Relaxed point defects in GeS2 (P-3m1)

Each is one defect in a periodic cell, named by the atoms that it adds and removes. Nearby atoms may have rearranged, and its site needn't be the most stable one. Unless it was free, the lattice is the bulk crystal's, which may come from another functional.

One S vacancy (Ge18S35, charge +2), loosely relaxed in r2SCAN+rVV10:
53
Lattice="10.2312 0 0 5.1156 8.8605 0 0 0 11.8062" pbc="T T T"
Ge 11.926 8.851 0.04
Ge 10.233 5.926 0.062
Ge 8.543 8.851 0.051
S 5.114 4.922 1.329
S 3.369 1.988 1.396
S 6.878 1.987 1.378
S 8.509 4.873 1.38
S 11.936 4.88 1.399
S 6.765 7.894 1.368
S 10.228 7.878 1.444
S 13.688 7.908 1.373
S 1.714 0.991 4.521
S 5.128 0.996 4.525
S 8.544 0.993 4.523
S 3.426 3.945 4.53
S 6.831 3.946 4.53
S 10.244 3.938 4.515
S 5.13 6.891 4.532
S 8.535 6.895 4.52
S 11.957 6.897 4.519
Ge 1.704 2.951 5.899
Ge 5.117 2.951 5.906
Ge 8.529 2.952 5.899
Ge 3.411 5.904 5.905
Ge 6.823 5.904 5.906
Ge 10.233 5.903 5.891
Ge 5.117 8.858 5.903
Ge 8.525 8.856 5.899
Ge 11.937 8.858 5.899
S 3.396 1.952 7.277
S 6.813 1.953 7.278
S 10.22 1.959 7.274
S 5.102 4.91 7.287
S 8.521 4.913 7.278
S 11.917 4.913 7.276
S 6.813 7.869 7.283
S 10.221 7.862 7.272
S 13.628 7.869 7.28
S 3.445 3.963 10.341
S 6.794 3.974 10.32
S 5.134 6.84 10.311
S 5.129 0.992 10.449
S 1.673 1.023 10.503
S 8.584 1.018 10.476
S 10.246 3.884 10.52
S 8.55 6.9 10.45
S 11.944 6.898 10.45
Ge 5.118 8.653 11.632
Ge 1.89 3.058 11.691
Ge 8.351 3.056 11.652
Ge 5.122 2.947 11.793
Ge 6.842 5.919 11.79
Ge 13.634 5.916 11.797

One S vacancy (Ge18S35, charge +1, atomic moments summing to 0.6 μB), loosely relaxed in r2SCAN+rVV10:
53
Lattice="10.2312 0 0 5.1156 8.8605 0 0 0 11.8062" pbc="T T T"
Ge 5.115 2.94 0.002
Ge 13.625 5.912 0.002
Ge 11.929 8.855 0.021
Ge 10.238 5.918 0.062
Ge 8.54 8.859 0.054
S 5.128 4.931 1.333
S 3.391 1.994 1.424
S 6.921 1.992 1.369
S 8.481 4.869 1.378
S 11.955 4.898 1.425
S 6.745 7.875 1.368
S 10.245 7.885 1.439
S 13.712 7.94 1.36
S 1.711 0.991 4.515
S 5.131 0.997 4.521
S 8.54 0.994 4.52
S 3.427 3.945 4.536
S 6.824 3.945 4.535
S 10.243 3.935 4.514
S 5.122 6.894 4.534
S 8.535 6.896 4.513
S 11.957 6.901 4.519
Ge 10.23 0.001 5.901
Ge 1.706 2.949 5.9
Ge 5.117 2.946 5.912
Ge 8.529 2.948 5.901
Ge 6.823 5.905 5.902
Ge 10.235 5.906 5.886
Ge 13.64 5.906 5.909
Ge 8.529 8.858 5.889
Ge 11.937 8.859 5.9
S 3.396 1.949 7.28
S 6.817 1.951 7.286
S 10.227 1.96 7.277
S 5.104 4.91 7.287
S 8.527 4.912 7.27
S 11.915 4.913 7.277
S 6.819 7.869 7.271
S 10.22 7.865 7.269
S 13.63 7.872 7.284
S 6.791 3.98 10.325
S 5.138 6.832 10.315
S 5.133 0.993 10.441
S 8.599 1.026 10.447
S 3.411 3.939 10.379
S 11.953 6.899 10.442
S 1.656 1.003 10.478
S 10.22 3.886 10.49
S 8.532 6.895 10.453
Ge 8.361 3.058 11.637
Ge 5.124 8.657 11.616
Ge 1.848 3.033 11.746
Ge 6.845 5.921 11.795

One Ge vacancy (Ge17S36, charge -4), loosely relaxed in r2SCAN+rVV10:
53
Lattice="10.2312 0 0 5.1156 8.8605 0 0 0 11.8062" pbc="T T T"
Ge 6.938 0.002 0.002
Ge 11.852 2.871 0.006
Ge 5.112 2.956 0.044
S 8.511 4.927 1.292
S 11.921 4.869 1.301
S 10.184 7.873 1.311
S 3.393 1.955 1.411
S 6.804 1.953 1.417
S 10.192 2.028 1.379
S 5.123 4.902 1.421
S 13.479 7.76 1.448
S 6.833 7.851 1.36
S 1.714 0.99 4.503
S 5.147 0.975 4.498
S 8.533 0.985 4.522
S 3.414 3.95 4.498
S 6.836 3.942 4.502
S 10.242 3.949 4.524
S 5.119 6.893 4.509
S 8.546 6.879 4.512
S 11.941 6.896 4.529
Ge 1.707 2.954 5.899
Ge 5.117 2.955 5.871
Ge 8.528 2.954 5.905
Ge 3.411 5.904 5.896
Ge 6.823 5.903 5.895
Ge 10.232 5.902 5.924
Ge 5.118 8.859 5.901
Ge 8.53 8.859 5.88
Ge 11.932 8.858 5.912
S 3.421 1.966 7.265
S 6.798 1.972 7.282
S 10.227 1.963 7.293
S 5.1 4.902 7.27
S 8.508 4.912 7.299
S 11.947 4.914 7.296
S 6.813 7.87 7.281
S 10.213 7.892 7.294
S 13.626 7.862 7.29
S 1.886 1.107 10.341
S 8.5 1.008 10.412
S 10.235 3.956 10.364
S 5.15 6.826 10.398
S 8.547 6.909 10.365
S 11.952 6.903 10.382
S 5.162 0.983 10.487
S 6.84 3.93 10.489
S 3.432 3.992 10.487
Ge 10.238 5.904 11.746
Ge 8.564 2.876 11.79
Ge 3.494 5.99 11.793
Ge 6.786 5.982 11.79
Ge 8.418 8.85 11.801

One Ge vacancy (Ge17S36, charge -2, atomic moments summing to 1.4 μB), relaxed in r2SCAN+rVV10:
53
Lattice="10.2312 0 0 5.1156 8.8605 0 0 0 11.8062" pbc="T T T"
Ge 11.88 2.89 0.025
Ge 5.132 2.957 0.029
Ge 8.443 8.841 0.018
S 8.511 4.91 1.318
S 11.918 4.904 1.343
S 10.207 7.866 1.344
S 6.804 1.947 1.407
S 3.407 1.961 1.398
S 10.223 2.04 1.383
S 5.091 4.907 1.406
S 6.873 7.833 1.377
S 13.479 7.771 1.424
S 1.717 0.992 4.515
S 5.13 0.979 4.504
S 8.541 0.989 4.512
S 6.841 3.95 4.503
S 3.412 3.953 4.504
S 10.239 3.951 4.524
S 5.128 6.902 4.511
S 8.542 6.89 4.523
S 11.939 6.892 4.524
Ge 6.82 -0.001 5.9
Ge 1.706 2.955 5.898
Ge 5.117 2.954 5.874
Ge 8.526 2.954 5.898
Ge 3.411 5.905 5.899
Ge 6.822 5.905 5.897
Ge 10.231 5.905 5.919
Ge 5.116 8.859 5.898
Ge 8.53 8.859 5.896
S 3.411 1.967 7.269
S 6.805 1.969 7.27
S 10.22 1.957 7.282
S 5.109 4.907 7.269
S 8.508 4.91 7.289
S 11.936 4.907 7.29
S 6.808 7.87 7.282
S 10.22 7.88 7.29
S 13.63 7.867 7.282
S 5.145 0.991 10.447
S 8.476 1.023 10.409
S 1.872 1.086 10.368
S 3.435 3.953 10.448
S 10.257 3.95 10.385
S 5.126 6.816 10.405
S 8.546 6.907 10.384
S 11.944 6.896 10.388
S 6.84 3.947 10.466
Ge 6.909 0.015 11.771
Ge 8.563 2.89 11.796
Ge 10.222 5.901 11.762
Ge 3.47 5.968 11.766
Ge 6.785 5.964 11.798

One Ge vacancy (Ge17S36, charge -1, atomic moments summing to 2 μB), relaxed in r2SCAN+rVV10:
53
Lattice="10.2312 0 0 5.1156 8.8605 0 0 0 11.8062" pbc="T T T"
Ge 6.91 0.023 0.026
Ge 6.811 5.914 0.007
Ge 3.468 5.961 0.032
S 10.172 1.951 1.304
S 8.513 4.909 1.348
S 6.825 7.825 1.339
S 3.368 1.938 1.351
S 6.777 1.967 1.411
S 11.891 4.848 1.366
S 5.099 4.882 1.416
S 10.163 7.858 1.376
S 13.459 7.766 1.499
S 1.719 0.994 4.51
S 5.131 0.984 4.506
S 8.541 0.989 4.51
S 6.84 3.948 4.504
S 10.243 3.944 4.517
S 3.417 3.952 4.502
S 5.128 6.904 4.508
S 8.539 6.893 4.518
S 11.936 6.89 4.522
Ge 0.004 0 5.891
Ge 6.824 0 5.895
Ge 1.711 2.957 5.892
Ge 5.12 2.957 5.872
Ge 8.532 2.955 5.891
Ge 3.414 5.906 5.892
Ge 6.825 5.908 5.89
Ge 10.234 5.905 5.91
Ge 8.531 8.86 5.89
S 3.419 1.97 7.261
S 6.817 1.968 7.264
S 10.226 1.957 7.274
S 5.114 4.917 7.265
S 8.516 4.914 7.279
S 11.937 4.91 7.282
S 6.813 7.872 7.275
S 10.224 7.877 7.28
S 13.636 7.868 7.275
S 1.886 1.088 10.306
S 5.197 0.997 10.425
S 3.462 4.007 10.427
S 10.244 3.973 10.385
S 8.561 6.893 10.39
S 11.973 6.919 10.443
S 8.538 1.032 10.472
S 6.838 3.954 10.453
S 5.154 6.872 10.483
Ge 11.854 2.88 11.778
Ge 5.104 2.951 11.804
Ge 8.522 2.951 11.803
Ge 10.241 5.908 11.792
Ge 8.436 8.833 11.774

One interstitial Ge atom (Ge19S36, charge +4), loosely relaxed in r2SCAN+rVV10:
55
Lattice="10.2312 0 0 5.1156 8.8605 0 0 0 11.8062" pbc="T T T"
Ge 15.303 8.837 0.006
S 6.801 2.048 1.133
S 5.169 4.871 1.144
S 8.467 4.885 1.165
S 11.928 4.908 1.336
S 10.21 7.877 1.335
S 13.611 7.868 1.34
S 10.214 1.938 1.527
S 3.404 1.959 1.503
S 6.777 7.865 1.523
Ge 1.709 0.976 2.529
S 5.125 0.966 4.623
S 8.545 0.96 4.63
S 6.833 3.943 4.574
S 10.269 3.943 4.613
S 3.401 3.953 4.616
S 5.107 6.918 4.624
S 8.55 6.918 4.614
S 11.948 6.902 4.629
S 1.724 0.996 4.665
Ge 5.122 2.956 5.954
Ge 8.517 2.953 5.956
Ge 6.818 5.895 5.954
Ge 10.234 5.906 5.979
Ge 13.641 5.908 5.987
Ge 11.936 8.855 5.999
Ge 11.936 3.095 6.077
Ge 8.645 8.788 6.079
Ge 15.221 8.786 6.101
S 3.371 1.947 7.329
S 6.804 1.951 7.347
S 10.238 1.956 7.334
S 5.092 4.914 7.343
S 8.524 4.915 7.333
S 6.814 7.883 7.333
S 11.918 4.962 7.421
S 10.25 7.837 7.425
S 13.6 7.844 7.433
S 6.839 3.961 9.995
S 5.08 0.969 10.322
S 8.607 0.983 10.348
S 3.38 3.917 10.328
S 10.279 3.921 10.337
S 8.532 6.943 10.337
S 11.951 6.9 10.363
S 5.148 6.965 10.354
S 1.712 0.987 10.524
Ge 5.248 3.032 11.401
Ge 8.409 3.038 11.425
Ge 6.833 5.772 11.44
Ge 10.246 5.919 11.739
Ge 13.635 5.92 11.741
Ge 11.938 8.851 11.734
Ge 11.948 3.01 11.761
Ge 8.581 8.842 11.753

One interstitial Ge atom (Ge19S36, charge +3, atomic moments summing to 0.7 μB), relaxed in r2SCAN+rVV10:
55
Lattice="10.2312 0 0 5.1156 8.8605 0 0 0 11.8062" pbc="T T T"
Ge 10.243 5.913 0.049
S 3.419 1.967 1.325
S 6.81 1.971 1.342
S 5.114 4.904 1.34
S 10.232 1.919 1.363
S 8.504 4.91 1.38
S 11.96 4.901 1.37
S 6.777 7.897 1.36
S 10.224 7.905 1.369
S 13.663 7.889 1.378
Ge 0.003 0.001 2.949
S 1.691 0.973 4.519
S 5.129 0.956 4.529
S 8.577 0.964 4.536
S 3.393 3.96 4.526
S 6.849 3.952 4.516
S 5.122 6.942 4.534
S 10.239 3.958 4.555
S 8.544 6.89 4.555
S 11.934 6.894 4.572
Ge 5.11 2.949 5.847
Ge 8.532 3.011 5.936
Ge 11.917 3.007 5.934
Ge 6.874 5.885 5.937
Ge 8.562 8.816 5.939
Ge 10.225 5.903 5.954
Ge 13.569 5.879 5.962
Ge 11.877 8.815 5.964
Ge 15.333 8.856 6.102
S 3.37 1.947 7.238
S 6.823 1.953 7.245
S 5.102 4.929 7.243
S 10.211 1.998 7.322
S 8.513 4.915 7.338
S 11.912 4.913 7.344
S 6.83 7.845 7.324
S 10.21 7.854 7.345
S 13.602 7.853 7.335
S 1.751 1.008 10.369
S 5.144 1.007 10.358
S 8.523 1.016 10.38
S 3.442 3.948 10.359
S 6.841 3.946 10.364
S 5.143 6.863 10.38
S 10.251 3.932 10.46
S 8.531 6.908 10.457
S 11.983 6.914 10.465
Ge 0.02 0.005 11.602
Ge 3.477 0.046 11.739
Ge 1.785 2.982 11.741
Ge 5.13 2.958 11.749
Ge 6.79 0.045 11.765
Ge 8.479 2.977 11.766
Ge 3.436 5.855 11.768
Ge 6.821 5.851 11.765

One interstitial Ge atom (Ge37S72, charge +2), relaxed in r2SCAN+rVV10:
109
Lattice="10.2312 -5.907 -5.9031 0 11.814 -5.9031 10.2312 5.907 5.9031" pbc="T T T"
Ge 10.231 5.908 -8.854
S 10.231 -1.968 -7.296
S 8.522 0.999 -7.27
S 11.94 0.999 -7.27
S 5.127 6.882 -7.271
S 15.336 6.883 -7.272
S 3.411 9.846 -7.295
S 6.833 9.843 -7.27
S 13.63 9.845 -7.272
S 17.052 9.847 -7.293
S 6.818 3.937 -7.239
S 10.23 3.934 -7.225
S 13.643 3.936 -7.241
S 8.522 6.896 -7.227
S 11.942 6.898 -7.23
S 10.23 9.849 -7.241
Ge 10.231 0 -5.903
Ge 5.115 8.861 -5.903
Ge 15.347 8.861 -5.903
Ge 8.47 2.921 -5.839
Ge 11.991 2.923 -5.84
Ge 6.764 5.875 -5.84
Ge 13.695 5.875 -5.845
Ge 8.527 8.923 -5.842
Ge 11.936 8.922 -5.846
Ge 10.228 5.906 -5.68
S 10.231 -3.933 -4.58
S 1.709 10.826 -4.579
S 18.751 10.824 -4.577
S 8.522 -0.998 -4.536
S 11.94 -0.998 -4.536
S 6.798 1.948 -4.482
S 13.663 1.95 -4.483
S 10.231 1.969 -4.51
S 5.086 4.912 -4.483
S 8.495 4.905 -4.451
S 11.965 4.906 -4.453
S 15.373 4.913 -4.485
S 3.398 7.878 -4.536
S 6.819 7.875 -4.512
S 10.231 7.91 -4.452
S 13.641 7.875 -4.514
S 17.063 7.877 -4.535
S 5.104 10.839 -4.536
S 15.357 10.839 -4.535
S 8.52 10.857 -4.484
S 11.942 10.856 -4.485
S 1.736 1.003 -1.452
S 18.728 1.002 -1.45
S 10.231 15.718 -1.451
S 5.144 0.995 -1.42
S 8.534 0.984 -1.377
S 11.929 0.984 -1.377
S 15.32 0.995 -1.418
S 6.831 3.945 -1.393
S 10.231 3.939 -1.384
S 13.631 3.945 -1.394
S 3.432 3.959 -1.421
S 17.03 3.958 -1.42
S 5.116 6.899 -1.377
S 8.525 6.893 -1.384
S 11.936 6.893 -1.384
S 15.345 6.899 -1.377
S 6.814 9.842 -1.377
S 10.231 9.835 -1.394
S 13.648 9.842 -1.377
S 8.52 12.773 -1.418
S 11.942 12.772 -1.419
Ge 3.466 0.033 -0.063
Ge 16.998 0.032 -0.058
Ge 1.761 2.987 -0.063
Ge 18.702 2.985 -0.062
Ge 8.526 14.706 -0.058
Ge 11.935 14.705 -0.062
Ge 6.827 0.011 0
Ge 10.231 0.029 0.02
Ge 13.636 0.011 0
Ge 5.14 2.968 -0.021
Ge 8.531 2.961 0
Ge 11.932 2.961 0
Ge 15.322 2.967 -0.021
Ge 3.423 5.908 0
Ge 6.83 5.908 0
Ge 10.231 5.907 0
Ge 13.632 5.907 0
Ge 17.038 5.906 0
Ge 5.14 8.847 0.021
Ge 15.322 8.846 0.021
Ge 8.53 8.853 0
Ge 11.931 8.853 -0.001
Ge 6.826 11.804 0
Ge 10.23 11.786 -0.02
Ge 13.634 11.804 0
S 3.412 1.971 1.336
S 17.05 1.971 1.338
S 10.231 13.78 1.338
S 6.814 1.973 1.377
S 10.231 1.98 1.394
S 13.647 1.973 1.377
S 5.116 4.916 1.377
S 8.525 4.922 1.384
S 11.936 4.922 1.384
S 15.345 4.915 1.377
S 6.831 7.87 1.394
S 10.231 7.876 1.383
S 13.631 7.87 1.393
S 8.533 10.83 1.377
S 11.928 10.831 1.377
Ge 10.233 5.907 5.681
